Relaxed structures: NaLiZnO2

In NaLiZnO2, every O atom was replaced by S or Se. Each began in the structure of NaLiZnO2, and the atoms and the lattice relaxed within its symmetry.

NaLiZnO2 (P3m1), relaxed in WC (Quantum ESPRESSO):
{"group": "P3m1", "cell": {"a": 3.278, "c": 5.82}, "sites": [["Li", "1b", "1/3", "2/3", 0.3121], ["Na", "1a", 0, 0, 0.9998], ["O", "1b", "1/3", "2/3", 0.7177], ["O", "1c", "2/3", "1/3", 0.2623], ["Zn", "1c", "2/3", "1/3", 0.5988]]}

NaLiZnO2 (P3m1), relaxed in SCAN+rVV10 (VASP):
{"group": "P3m1", "cell": {"a": 3.257, "c": 5.73}, "sites": [["Li", "1b", "1/3", "2/3", 0.308], ["Na", "1a", 0, 0, 0.9982], ["O", "1b", "1/3", "2/3", 0.7226], ["O", "1c", "2/3", "1/3", 0.2604], ["Zn", "1c", "2/3", "1/3", 0.6015]]}

NaLiZnS2 (P3m1), relaxed in WC (Quantum ESPRESSO):
{"group": "P3m1", "cell": {"a": 3.923, "c": 6.753}, "sites": [["Li", "1b", "1/3", "2/3", 0.3352], ["Na", "1a", 0, 0, 0.003], ["S", "1b", "1/3", "2/3", 0.7124], ["S", "1c", "2/3", "1/3", 0.2497], ["Zn", "1c", "2/3", "1/3", 0.5905]]}

NaLiZnS2 (P3m1), relaxed in SCAN+rVV10 (VASP):
{"group": "P3m1", "cell": {"a": 3.916, "c": 6.667}, "sites": [["Li", "1b", "1/3", "2/3", 0.3339], ["Na", "1a", 0, 0, 0.0013], ["S", "1b", "1/3", "2/3", 0.7158], ["S", "1c", "2/3", "1/3", 0.2477], ["Zn", "1c", "2/3", "1/3", 0.592]]}

NaLiZnSe2 (P3m1), relaxed in WC (Quantum ESPRESSO):
{"group": "P3m1", "cell": {"a": 4.112, "c": 7.053}, "sites": [["Li", "1b", "1/3", "2/3", 0.3397], ["Na", "1a", 0, 0, 0.0035], ["Se", "1b", "1/3", "2/3", 0.7154], ["Se", "1c", "2/3", "1/3", 0.2446], ["Zn", "1c", "2/3", "1/3", 0.5875]]}

NaLiZnSe2 (P3m1), relaxed in SCAN+rVV10 (VASP):
{"group": "P3m1", "cell": {"a": 4.111, "c": 6.955}, "sites": [["Li", "1b", "1/3", "2/3", 0.3385], ["Na", "1a", 0, 0, 0.0032], ["Se", "1b", "1/3", "2/3", 0.7181], ["Se", "1c", "2/3", "1/3", 0.2419], ["Zn", "1c", "2/3", "1/3", 0.589]]}
